Relaxed crystal structures

Pb5ZrTi4O15 (Cmm2), relaxed in r2SCAN:
{"group": "Cmm2", "cell": {"a": 5.526, "b": 27.645, "c": 4.381}, "sites": [["Pb", "2a", 0, 0, 0], ["Pb", "4e", 0, 0.2004, -0.0056], ["Pb", "4e", 0, 0.3974, 0.9962], ["Zr", "2b", 0, 0.5, 0.4433], ["Ti", "4e", 0, 0.1025, 0.4478], ["Ti", "4e", 0, 0.2991, 0.4461], ["O", "2b", 0, 0.5, 0.8924], ["O", "4c", 0.25, 0.25, 0.3507], ["O", "4e", 0, 0.103, 0.8459], ["O", "4e", 0, 0.2997, 0.8443], ["O", "8f", 0.2403, 0.0529, 0.3517], ["O", "8f", 0.2484, 0.3485, 0.3477]]}

Pb4Zr3TiO12 (Pm), relaxed in r2SCAN:
{"group": "Pm", "cell": {"a": 4.212, "b": 11.591, "c": 5.823, "beta": 91.01}, "sites": [["Pb", "1a", 0, 0, 0], ["Pb", "1b", -0.0028, 0.5, -0.0048], ["Pb", "2c", 0.9923, 0.2619, 0.4875], ["Zr", "1a", 0.5539, 0, 0.4537], ["Zr", "2c", 0.552, 0.2543, 0.9497], ["Ti", "1b", 0.532, 0.5, 0.451], ["O", "1a", 0.0767, 0, 0.4091], ["O", "1b", 0.1089, 0.5, 0.4264], ["O", "2c", 0.0753, 0.2604, 0.916], ["O", "2c", 0.6038, 0.1205, 0.1707], ["O", "2c", 0.6057, 0.3793, 0.6688], ["O", "2c", 0.6053, 0.1352, 0.6739], ["O", "2c", 0.6121, 0.3836, 0.1927]]}

Pb3Zr2TiO9 (P3m1), relaxed in r2SCAN:
{"group": "P3m1", "cell": {"a": 5.787, "c": 7.201}, "sites": [["Pb", "1a", 0, 0, 0], ["Pb", "1b", "1/3", "2/3", 0.3345], ["Pb", "1c", "2/3", "1/3", 0.6543], ["Zr", "1a", 0, 0, 0.535], ["Zr", "1b", "1/3", "2/3", 0.88], ["Ti", "1c", "2/3", "1/3", 0.2056], ["O", "3d", 0.1593, 0.8407, 0.7409], ["O", "3d", 0.4997, 0.5003, 0.0823], ["O", "3d", 0.8225, 0.1775, 0.3996]]}

Pb5Hf3Ti2O15 (Cm), relaxed in r2SCAN:
{"group": "Cm", "cell": {"a": 17.25, "b": 5.769, "c": 7.099, "beta": 104.27}, "sites": [["Pb", "2a", 0, 0, 0], ["Pb", "2a", 0.1853, 0, 0.8261], ["Pb", "2a", 0.3937, 0, 0.6199], ["Pb", "2a", 0.5969, 0, 0.411], ["Pb", "2a", 0.7857, 0, 0.2218], ["Hf", "2a", 0.2065, 0, 0.3521], ["Hf", "2a", 0.4094, 0, 0.1458], ["Hf", "2a", 0.8082, 0, 0.7541], ["Ti", "2a", 0.0039, 0, 0.5306], ["Ti", "2a", 0.6052, 0, 0.9402], ["O", "2a", 0.114, 0, 0.4901], ["O", "2a", 0.3173, 0, 0.2749], ["O", "2a", 0.5224, 0, 0.0802], ["O", "2a", 0.7136, 0, 0.8786], ["O", "2a", 0.9225, 0, 0.6696], ["O", "4b", 0.0678, 0.2468, 0.7809], ["O", "4b", 0.1655, 0.265, 0.1666], ["O", "4b", 0.2686, 0.2417, 0.562], ["O", "4b", 0.3711, 0.2576, 0.9593], ["O", "4b", 0.4704, 0.2479, 0.3741]]}

Pb5MgTi2Nb2O15 (Cm), relaxed in r2SCAN:
{"group": "Cm", "cell": {"a": 10.106, "b": 5.614, "c": 11.961, "beta": 104.12}, "sites": [["Pb", "2a", 0, 0, 0], ["Pb", "2a", 0.1988, 0, 0.6139], ["Pb", "2a", 0.3906, 0, 0.2106], ["Pb", "2a", 0.602, 0, 0.8148], ["Pb", "2a", 0.7947, 0, 0.4061], ["Mg", "2a", 0.7191, 0, 0.1115], ["Ti", "2a", 0.5162, 0, 0.5152], ["Ti", "2a", 0.9167, 0, 0.7051], ["Nb", "2a", 0.1151, 0, 0.3092], ["Nb", "2a", 0.3293, 0, 0.9193], ["O", "2a", 0.1528, 0, 0.8129], ["O", "2a", 0.3488, 0, 0.4218], ["O", "2a", 0.5312, 0, 0.0003], ["O", "2a", 0.7486, 0, 0.6158], ["O", "2a", 0.9408, 0, 0.2185], ["O", "4b", 0.0983, 0.2542, 0.422], ["O", "4b", 0.1981, 0.2395, 0.2271], ["O", "4b", 0.2972, 0.2511, 0.0159], ["O", "4b", 0.4013, 0.255, 0.8141], ["O", "4b", 0.5002, 0.2527, 0.618]]}

Pb5HfTi4O15 (Cm), relaxed in r2SCAN:
{"group": "Cm", "cell": {"a": 10.265, "b": 5.536, "c": 11.877, "beta": 101.39}, "sites": [["Pb", "2a", 0, 0, 0], ["Pb", "2a", 0.1935, 0, 0.6105], ["Pb", "2a", 0.3945, 0, 0.2098], ["Pb", "2a", 0.5965, 0, 0.8079], ["Pb", "2a", 0.7906, 0, 0.4145], ["Hf", "2a", 0.716, 0, 0.1187], ["Ti", "2a", 0.1071, 0, 0.3193], ["Ti", "2a", 0.3225, 0, 0.9179], ["Ti", "2a", 0.5117, 0, 0.5184], ["Ti", "2a", 0.9141, 0, 0.7152], ["O", "2a", 0.1581, 0, 0.8366], ["O", "2a", 0.3499, 0, 0.4393], ["O", "2a", 0.5401, 0, 0.0243], ["O", "2a", 0.7523, 0, 0.633], ["O", "2a", 0.9435, 0, 0.2368], ["O", "4b", 0.0017, 0.2492, 0.6352], ["O", "4b", 0.0975, 0.2504, 0.4361], ["O", "4b", 0.1968, 0.2409, 0.2404], ["O", "4b", 0.3052, 0.2437, 0.0333], ["O", "4b", 0.4032, 0.2531, 0.8321]]}

Pb3ZrTi2O9 (Pmm2), relaxed in r2SCAN:
{"group": "Pmm2", "cell": {"a": 3.965, "b": 11.792, "c": 4.367}, "sites": [["Pb", "1a", 0, 0, 0], ["Pb", "2g", 0, 0.3251, 0.0011], ["Zr", "1d", 0.5, 0.5, 0.5586], ["Ti", "2h", 0.5, 0.1622, 0.5511], ["O", "1b", 0, 0.5, 0.6613], ["O", "1c", 0.5, 0, 0.6529], ["O", "1d", 0.5, 0.5, 0.1114], ["O", "2g", 0, 0.1625, 0.6438], ["O", "2h", 0.5, 0.163, 0.1517], ["O", "2h", 0.5, 0.3231, 0.6486]]}

PbZrO3 (R3m), relaxed in r2SCAN:
{"group": "R3m", "cell": {"a": 5.9, "c": 7.334}, "sites": [["Pb", "3a", 0, 0, 0], ["Zr", "3a", 0, 0, 0.5536], ["O", "9b", 0.842, 0.158, 0.756]]}
